Relaxed surfaces of ZnV2O6 (Pbcn)

Miller indices refer to the conventional cell with roughly a = 13.5 Å, b = 5.6 Å, c = 4.8 Å. A slab's termination, or an adsorbate's site, needn't be the most stable one. Unless it was free, the lattice is the bulk crystal's, which may come from another functional.

A (010) slab with H added as an adsorbate (1 H, 96 O, 32 V and 16 Zn atoms, net moment 1 μB), relaxed in HSE06+D4 with the first 90 atoms held:
145
Lattice="9.5559 0 0 0 13.5147 0 0 0 24.6175" pbc="T T F"
O 0.734 4.769 5.265
O 5.512 4.769 5.265
O 1.655 8.746 5.265
O 6.433 8.746 5.265
O 4.504 1.122 6.118
O 9.282 1.122 6.118
O 2.955 3.33 6.131
O 7.733 3.33 6.131
O 4.212 10.185 6.131
O 8.99 10.185 6.131
O 2.662 12.392 6.118
O 7.44 12.392 6.118
V 1.532 4.331 6.555
V 6.31 4.331 6.555
V 0.857 9.184 6.555
V 5.635 9.184 6.555
Zn 1.194 0 6.78
Zn 5.972 0 6.78
V 3.759 2.142 7.165
V 8.536 2.142 7.165
V 3.408 11.372 7.165
V 8.186 11.372 7.165
O 2.055 5.75 7.418
O 6.833 5.75 7.418
Zn 3.583 6.757 7.447
Zn 8.361 6.757 7.447
O 0.334 7.765 7.418
O 5.112 7.765 7.418
O 0.481 3.307 7.559
O 5.259 3.307 7.559
O 1.908 10.208 7.559
O 6.686 10.208 7.559
O 2.268 1.329 7.707
O 7.045 1.329 7.707
O 0.121 12.186 7.707
O 4.899 12.186 7.707
O 4.605 1.306 8.808
O 9.382 1.306 8.808
O 2.562 12.209 8.808
O 7.34 12.209 8.808
O 2.858 3.363 9.018
O 7.636 3.363 9.018
O 4.377 5.584 8.982
O 9.155 5.584 8.982
O 2.79 7.931 8.982
O 7.568 7.931 8.982
O 4.309 10.152 9.018
O 9.087 10.152 9.018
Zn 1.194 6.757 9.206
Zn 5.972 6.757 9.206
V 1.262 2.214 9.303
V 6.04 2.214 9.303
V 1.127 11.3 9.303
V 5.904 11.3 9.303
Zn 3.583 0 9.976
Zn 8.361 0 9.976
V 3.6 4.551 10.056
V 8.378 4.551 10.056
V 3.566 8.964 10.056
V 8.344 8.964 10.056
O 0.498 3.41 10.334
O 5.276 3.41 10.334
O 1.891 10.105 10.334
O 6.669 10.105 10.334
O 1.965 1.134 10.361
O 6.742 1.134 10.361
O 0.424 12.38 10.361
O 5.202 12.38 10.361
O 2.164 5.442 10.471
O 6.942 5.442 10.471
O 0.225 8.073 10.471
O 5.003 8.073 10.471
O 4.553 5.442 11.647
O 9.331 5.442 11.647
O 2.614 8.073 11.647
O 7.392 8.073 11.647
O 4.353 1.134 11.757
O 9.131 1.134 11.757
O 2.887 3.41 11.783
O 7.665 3.41 11.783
O 4.28 10.105 11.783
O 9.058 10.105 11.783
O 2.813 12.38 11.757
O 7.591 12.38 11.757
Zn 1.194 0 12.142
Zn 5.972 0 12.142
V 1.211 4.551 12.062
V 5.989 4.551 12.062
V 1.177 8.964 12.062
V 5.955 8.964 12.062
V 3.657 2.203 12.788
V 8.403 2.203 12.783
V 3.508 11.296 12.782
V 8.285 11.295 12.783
Zn 3.592 6.765 12.891
Zn 8.362 6.758 12.911
O 0.483 3.357 13.123
O 5.254 3.37 13.062
O 1.967 5.572 13.099
O 6.747 5.57 13.121
O 0.415 7.955 13.121
O 5.198 7.954 13.126
O 1.917 10.152 13.063
O 6.696 10.152 13.061
O 2.273 1.278 13.304
O 6.996 1.314 13.273
O 0.146 12.202 13.29
O 4.922 12.2 13.284
O 9.415 1.341 14.354
O 4.672 1.366 14.359
O 2.476 12.191 14.375
O 7.25 12.191 14.366
O 7.63 3.303 14.514
O 2.854 3.367 14.503
O 4.268 10.227 14.527
O 9.048 10.233 14.53
V 1.271 2.288 14.749
O 9.22 5.747 14.667
O 4.437 5.762 14.69
Zn 1.185 6.763 14.682
Zn 5.985 6.753 14.678
O 2.715 7.776 14.684
O 7.501 7.788 14.695
V 6.15 2.176 14.914
V 0.999 11.398 14.91
V 5.766 11.396 14.91
Zn 8.333 0.004 15.275
Zn 3.545 0.051 15.262
V 3.913 4.339 15.516
V 8.672 4.339 15.539
V 3.214 9.21 15.513
V 7.993 9.221 15.523
O 6.866 1.155 15.948
O 5.327 3.336 15.933
O 1.787 10.196 15.918
O 6.562 10.205 15.923
O 5.04 12.406 15.941
O 2.15 1.201 16.033
O 0.47 3.362 16.022
O 0.275 12.405 15.955
O 3.127 4.75 16.804
O 7.836 4.81 16.778
O 3.983 8.803 16.809
O 8.765 8.819 16.819
H 2.047 1.443 16.956

A (010) slab (48 O, 16 V and 8 Zn atoms), relaxed in r2SCAN+rVV10:
72
Lattice="4.768 0 0 0 13.4722 0 0 0 24.5648" pbc="T T F"
O 0.698 1.962 6.527
O 1.686 11.511 6.527
O 2.932 3.416 7.368
O 4.488 5.616 7.359
O 2.664 7.856 7.359
O 4.22 10.056 7.368
V 1.513 2.413 7.803
V 0.871 11.059 7.803
Zn 1.192 6.736 8.004
V 3.738 4.598 8.407
V 3.414 8.874 8.407
Zn 3.576 0 8.676
O 2.046 1.003 8.668
O 0.338 12.469 8.668
O 0.465 3.437 8.807
O 1.919 10.035 8.807
O 2.25 5.416 8.949
O 0.134 8.056 8.949
O 4.585 5.44 10.043
O 2.567 8.032 10.043
O 4.365 1.173 10.207
O 2.843 3.387 10.242
O 4.309 10.085 10.242
O 2.787 12.3 10.207
Zn 1.192 0 10.441
V 1.253 4.532 10.535
V 1.131 8.94 10.535
Zn 3.576 6.736 11.212
V 3.589 2.2 11.284
V 3.563 11.272 11.284
O 0.486 3.335 11.567
O 1.954 5.606 11.598
O 0.43 7.866 11.598
O 1.898 10.138 11.567
O 2.151 1.305 11.698
O 0.233 12.167 11.698
O 4.535 1.305 12.867
O 2.617 12.167 12.867
O 2.87 3.335 12.998
O 4.338 5.606 12.967
O 2.814 7.866 12.967
O 4.282 10.138 12.998
V 1.205 2.2 13.281
V 1.179 11.272 13.281
Zn 1.192 6.736 13.352
V 3.637 4.532 14.03
V 3.515 8.94 14.03
Zn 3.576 0 14.124
O 0.459 3.387 14.323
O 1.925 10.085 14.323
O 1.981 1.173 14.358
O 0.403 12.3 14.358
O 2.201 5.44 14.522
O 0.183 8.032 14.522
O 4.634 5.416 15.616
O 2.518 8.056 15.616
O 2.849 3.437 15.758
O 4.303 10.035 15.758
Zn 1.192 0 15.888
O 4.43 1.003 15.897
O 2.722 12.469 15.897
V 1.354 4.598 16.158
V 1.03 8.874 16.158
Zn 3.576 6.736 16.56
V 3.897 2.413 16.762
V 3.255 11.059 16.762
O 0.548 3.416 17.197
O 2.104 5.616 17.205
O 0.28 7.856 17.205
O 1.836 10.056 17.197
O 3.082 1.962 18.038
O 4.07 11.511 18.038

A (310) slab (72 O, 24 V and 12 Zn atoms), relaxed in r2SCAN+rVV10:
108
Lattice="4.768 0 0 0 21.4398 0 0 0 24.3073" pbc="T T F"
O 1.279 4.164 6.531
O 1.105 14.884 6.531
O 0.801 1.482 6.934
O 0.639 9.286 6.92
O 1.583 12.202 6.934
O 1.745 20.006 6.92
V 1.288 3.035 7.629
V 1.096 13.755 7.629
V 1.404 10.58 7.719
V 0.98 21.3 7.719
Zn 0.747 7.754 7.971
Zn 1.637 18.474 7.971
O 4.292 6.25 8.132
O 2.887 9.971 8.113
O 2.86 16.97 8.132
O 4.265 20.691 8.113
O 2.945 2.764 8.196
O 4.207 13.483 8.196
O 0.443 3.624 9.106
O 1.941 14.344 9.106
O 1.811 0.146 9.191
O 0.573 10.866 9.191
O 2.146 7.33 9.288
O 0.238 18.05 9.288
V 3.589 6.366 9.617
V 3.563 17.086 9.617
V 3.633 2.763 9.832
V 3.519 13.483 9.832
O 2.813 4.841 9.945
Zn 3.681 9.959 9.871
O 4.339 15.561 9.945
Zn 3.471 20.678 9.871
O 4.271 1.248 10.026
O 4.587 8.162 9.954
O 2.881 11.968 10.026
O 2.565 18.882 9.954
O 0.441 5.893 10.71
O 1.943 16.613 10.71
O 2.144 2.58 10.773
O 0.24 13.3 10.773
O 1.962 9.434 10.917
O 0.422 20.154 10.917
V 1.198 4.341 11.033
V 1.254 7.956 11.042
V 1.186 15.061 11.033
V 1.13 18.676 11.042
Zn 1.21 0.82 11.053
Zn 1.174 11.54 11.053
O 4.506 3.455 11.484
O 2.646 14.175 11.484
O 2.83 7.041 11.704
O 4.322 17.761 11.704
O 4.322 10.514 11.79
O 2.83 21.234 11.79
O 1.938 4.531 12.518
O 0.446 15.251 12.518
O 0.446 8.004 12.603
O 1.938 18.724 12.603
O 0.262 0.869 12.823
O 2.122 11.589 12.823
Zn 3.558 3.505 13.254
V 3.638 7.089 13.266
V 3.582 10.703 13.274
Zn 3.594 14.225 13.254
V 3.514 17.809 13.266
V 3.57 21.423 13.274
O 4.346 5.61 13.39
O 2.806 16.33 13.39
O 2.624 1.745 13.534
O 4.527 12.465 13.534
O 2.825 9.152 13.597
O 4.327 19.872 13.597
O 0.497 3.077 14.281
O 1.887 13.796 14.281
Zn 1.297 5.086 14.437
O 2.203 6.883 14.353
O 0.429 10.204 14.362
Zn 1.087 15.806 14.437
O 0.181 17.603 14.353
O 1.955 20.923 14.362
V 1.135 1.562 14.475
V 1.249 12.282 14.475
V 1.205 8.679 14.691
V 1.179 19.399 14.691
O 4.53 7.715 15.019
O 2.622 18.434 15.019
O 2.957 4.179 15.116
O 4.195 14.899 15.116
O 4.325 0.701 15.201
O 2.827 11.42 15.201
O 1.823 1.561 16.111
O 0.561 12.281 16.111
O 0.503 5.074 16.194
O 1.908 8.794 16.175
O 1.881 15.793 16.194
O 0.476 19.514 16.175
Zn 3.131 7.291 16.337
Zn 4.021 18.011 16.337
V 3.788 4.464 16.589
V 3.364 15.184 16.589
V 3.48 1.29 16.678
V 3.672 12.01 16.678
O 3.967 2.843 17.373
O 3.023 5.759 17.387
O 3.185 13.563 17.373
O 4.129 16.479 17.387
O 3.489 0.161 17.777
O 3.663 10.881 17.777

A (111) slab (72 O, 24 V and 12 Zn atoms), relaxed in r2SCAN+rVV10:
108
Lattice="7.324 0 0 3.104 13.9498 0 0 0 25.398" pbc="T T F"
O 9.032 12.941 7.262
O 1.192 4.199 7.457
O 3.759 5.629 7.56
O 6.639 6.055 7.746
O 3.778 8.484 7.652
Zn 7.311 0.113 7.904
Zn 5.02 7.057 7.961
O 6.51 12.251 8.028
O 1.438 1.344 8.279
V 2.599 4.721 8.325
O 9.447 10.553 8.319
O 5.879 3.62 8.386
V 8.342 11.886 8.394
V 7.141 4.75 8.611
O 3.327 3.257 9.029
O 8.616 8.304 9.008
V 3.07 9.051 9.032
O 4.046 12.731 8.995
O 6.194 1.176 9.138
V 5.365 11.671 9.231
O 7.043 10.36 9.269
O 1.742 5.637 9.445
V 5.039 2.297 9.485
O 4.431 10.218 9.538
O 6.036 7.878 9.552
V 1.97 1.886 9.741
O 3.733 1.09 9.886
O 8.634 12.634 9.891
V 7.366 8.864 9.995
O 0.814 3.253 10.121
O 3.471 7.807 10.215
O 6.645 5.243 10.335
Zn 3.09 13.331 10.741
O 5.837 12.127 10.845
O 1.388 0.797 10.927
Zn 5.272 6.669 10.906
O 5.435 2.972 10.983
O 9.053 9.908 10.987
Zn 2.207 6.586 11.148
Zn 7.303 13.496 11.156
O 3.898 5.238 11.283
O 7.882 7.665 11.546
V 7.382 4.086 11.647
O 6.369 9.701 11.744
O 3.482 11.753 11.821
O 5.949 0.444 11.87
O 2.95 2.755 11.903
V 5.136 10.812 12.156
V 4.205 3.901 12.267
O 1.282 5.014 12.255
V 9.417 10.697 12.391
O 7.619 2.507 12.639
O 8.221 11.864 12.578
O 6.036 4.6 12.733
O 5.508 7.472 12.665
O 3.323 0.208 12.82
O 3.925 9.565 12.759
V 2.127 1.375 13.007
O 2.938 7.058 13.143
V 7.339 8.171 13.131
V 6.408 1.26 13.242
O 8.594 9.316 13.495
O 5.595 11.628 13.528
O 0.738 0.319 13.577
O 5.175 2.371 13.654
V 4.162 7.986 13.751
O 3.662 4.406 13.852
O 7.646 6.834 14.115
Zn 7.345 12.526 14.243
Zn 2.013 5.486 14.25
O 2.491 2.164 14.411
O 6.109 9.1 14.415
Zn 6.272 5.403 14.492
O 2.832 11.275 14.471
O 8.811 13.895 14.553
Zn 4.234 12.691 14.657
O 4.899 6.829 15.063
O 8.074 4.265 15.183
O 3.406 8.819 15.277
V 4.178 3.208 15.403
O 7.811 10.982 15.512
O 6.014 13.388 15.507
V 9.574 10.186 15.657
O 5.508 4.193 15.846
O 7.113 1.854 15.86
V 6.505 9.775 15.913
O 2.478 6.435 15.953
O 4.501 1.712 16.129
V 6.18 0.4 16.167
O 5.35 10.896 16.26
V 1.15 3.021 16.366
O 2.928 3.768 16.39
O 8.217 8.815 16.369
O 3.278 13.291 16.403
V 4.403 7.322 16.787
V 3.202 0.186 17.004
O 5.665 8.452 17.012
O 2.097 1.519 17.079
V 8.945 7.351 17.073
O 2.782 10.728 17.119
Zn 6.524 5.015 17.437
O 8.138 13.771 17.37
Zn 4.233 11.959 17.494
O 7.766 3.588 17.746
O 4.905 6.017 17.652
O 7.785 6.443 17.838
O 3.028 7.873 17.941
O 5.616 13.081 18.136

A (100) slab (48 O, 16 V and 8 Zn atoms), relaxed in r2SCAN+rVV10:
72
Lattice="7.324 0 0 1.116 7.2385 0 0 0 28.0322" pbc="T T F"
Zn 4.917 5.659 8.181
O 3.834 7.165 8.241
Zn 3.524 1.628 8.261
O 2.092 2.786 8.305
O 6.638 6.334 8.309
O 7.002 3.687 8.416
O 4.397 3.964 8.543
O 0.269 0.647 8.613
O 5.33 1.645 8.559
O 2.077 5.341 8.615
V 2.559 3.937 9.408
V 2.507 7.034 9.434
V 5.856 0.189 9.496
V 5.899 3.302 9.459
O 3.822 2.668 10.546
O 4.533 0.131 10.621
O 6.661 1.977 10.61
O 3.577 5.526 10.565
O 8.213 6.449 10.588
O 1.817 0.979 10.69
O 1.366 3.805 10.721
O 6.028 4.635 10.686
V 3.639 1.528 11.829
V 0.606 2.062 11.842
V 4.776 5.591 11.799
V 7.885 5.162 11.858
O 2.354 2.366 12.72
O 7.29 3.478 12.711
O 6.598 6.003 12.685
O 4.196 7.047 12.667
O 0.216 0.828 12.887
O 4.943 1.719 12.862
O 4.415 4.388 12.894
O 1.839 5.351 12.897
Zn 5.768 0.253 14.009
Zn 5.776 3.367 14.023
Zn 2.643 3.845 14.041
Zn 2.693 7.013 13.991
O 4.004 2.791 15.145
O 3.497 5.507 15.135
O 8.245 6.47 15.138
O 6.601 1.9 15.17
O 4.254 0.142 15.321
O 1.866 1.253 15.312
O 6.062 4.855 15.347
O 1.14 3.811 15.365
V 3.615 1.557 16.19
V 0.581 2.091 16.204
V 7.884 5.267 16.233
V 4.775 5.695 16.175
O 2.403 2.64 17.342
O 6.632 6.222 17.346
O 3.97 7.053 17.311
O 4.883 1.642 17.422
O 7.011 3.489 17.412
O 4.447 4.409 17.444
O 0.398 0.951 17.486
O 1.759 5.332 17.467
V 5.688 3.43 18.536
V 5.645 0.317 18.573
V 2.829 3.824 18.598
V 2.777 6.921 18.624
O 3.951 2.972 19.419
O 3.259 5.516 19.418
O 6.214 1.974 19.473
O 8.263 6.894 19.49
O 5.658 7.17 19.617
O 2.128 0.833 19.727
O 6.022 4.524 19.724
Zn 0.696 1.991 19.771
O 1.502 3.693 19.792
Zn 7.743 5.199 19.852

A (010) slab (72 O, 24 V and 12 Zn atoms), relaxed in r2SCAN+rVV10 with the first 48 atoms held:
108
Lattice="4.768 0 0 0 13.4722 0 0 0 30.1242" pbc="T T F"
O 0.451 3.32 11.535
O 1.933 10.152 11.535
O 1.911 5.608 11.597
O 0.473 7.864 11.597
O 2.133 1.319 11.725
O 0.251 12.153 11.725
O 4.517 1.319 12.839
O 2.635 12.153 12.839
O 2.835 3.32 13.03
O 4.295 5.608 12.967
O 2.856 7.864 12.967
O 4.317 10.152 13.03
V 1.208 2.191 13.305
Zn 1.192 6.736 13.322
V 1.176 11.282 13.305
Zn 3.576 0 14.022
V 3.592 4.545 14.04
V 3.56 8.927 14.04
O 0.451 3.416 14.314
O 1.933 10.056 14.314
O 1.911 1.128 14.377
O 0.473 12.344 14.377
O 2.133 5.417 14.505
O 0.251 8.055 14.505
O 4.517 5.417 15.619
O 2.635 8.055 15.619
O 4.295 1.128 15.747
O 2.856 12.344 15.747
O 2.835 3.416 15.81
O 4.317 10.056 15.81
Zn 1.192 0 16.102
V 1.208 4.545 16.085
V 1.176 8.927 16.085
V 3.592 2.191 16.819
Zn 3.576 6.736 16.802
V 3.56 11.282 16.819
O 0.451 3.32 17.094
O 1.933 10.152 17.094
O 1.911 5.608 17.157
O 0.473 7.864 17.157
O 2.133 1.319 17.285
O 0.251 12.153 17.285
O 4.517 1.319 18.399
O 2.635 12.153 18.399
O 4.295 5.608 18.527
O 2.856 7.864 18.527
O 2.835 3.32 18.589
O 4.317 10.152 18.589
O 0.691 1.944 6.53
O 1.693 11.528 6.53
O 2.917 3.416 7.362
O 4.475 5.619 7.352
O 2.677 7.853 7.352
O 4.235 10.057 7.362
V 1.503 2.409 7.803
V 0.881 11.063 7.803
Zn 1.192 6.736 7.993
V 3.724 4.603 8.399
V 3.428 8.87 8.399
Zn 3.576 0 8.66
O 2.043 1.005 8.676
O 0.341 12.467 8.676
O 0.449 3.437 8.796
O 1.935 10.035 8.796
O 2.233 5.414 8.943
O 0.151 8.058 8.943
O 4.563 5.44 10.033
O 2.589 8.032 10.033
O 4.348 1.163 10.2
O 2.82 3.386 10.243
O 4.332 10.086 10.243
O 2.804 12.309 10.2
Zn 1.192 0 10.46
V 1.232 4.525 10.527
V 1.152 8.947 10.527
Zn 3.576 6.736 11.212
V 3.584 2.198 11.275
V 3.568 11.274 11.275
V 1.2 2.198 18.849
V 1.184 11.274 18.849
Zn 1.192 6.736 18.913
V 3.616 4.525 19.597
V 3.536 8.947 19.597
Zn 3.576 0 19.665
O 1.964 1.163 19.924
O 0.436 3.386 19.881
O 1.948 10.086 19.881
O 0.42 12.309 19.924
O 2.179 5.44 20.091
O 0.205 8.032 20.091
O 4.617 5.414 21.181
O 2.535 8.058 21.181
O 2.833 3.437 21.328
O 4.319 10.035 21.328
O 4.427 1.005 21.448
O 2.725 12.467 21.448
Zn 1.192 0 21.464
V 1.34 4.603 21.725
V 1.044 8.87 21.725
Zn 3.576 6.736 22.131
V 3.887 2.409 22.321
V 3.265 11.063 22.321
O 0.533 3.416 22.762
O 2.091 5.619 22.773
O 0.293 7.853 22.773
O 1.851 10.057 22.762
O 3.075 1.944 23.594
O 4.077 11.528 23.594
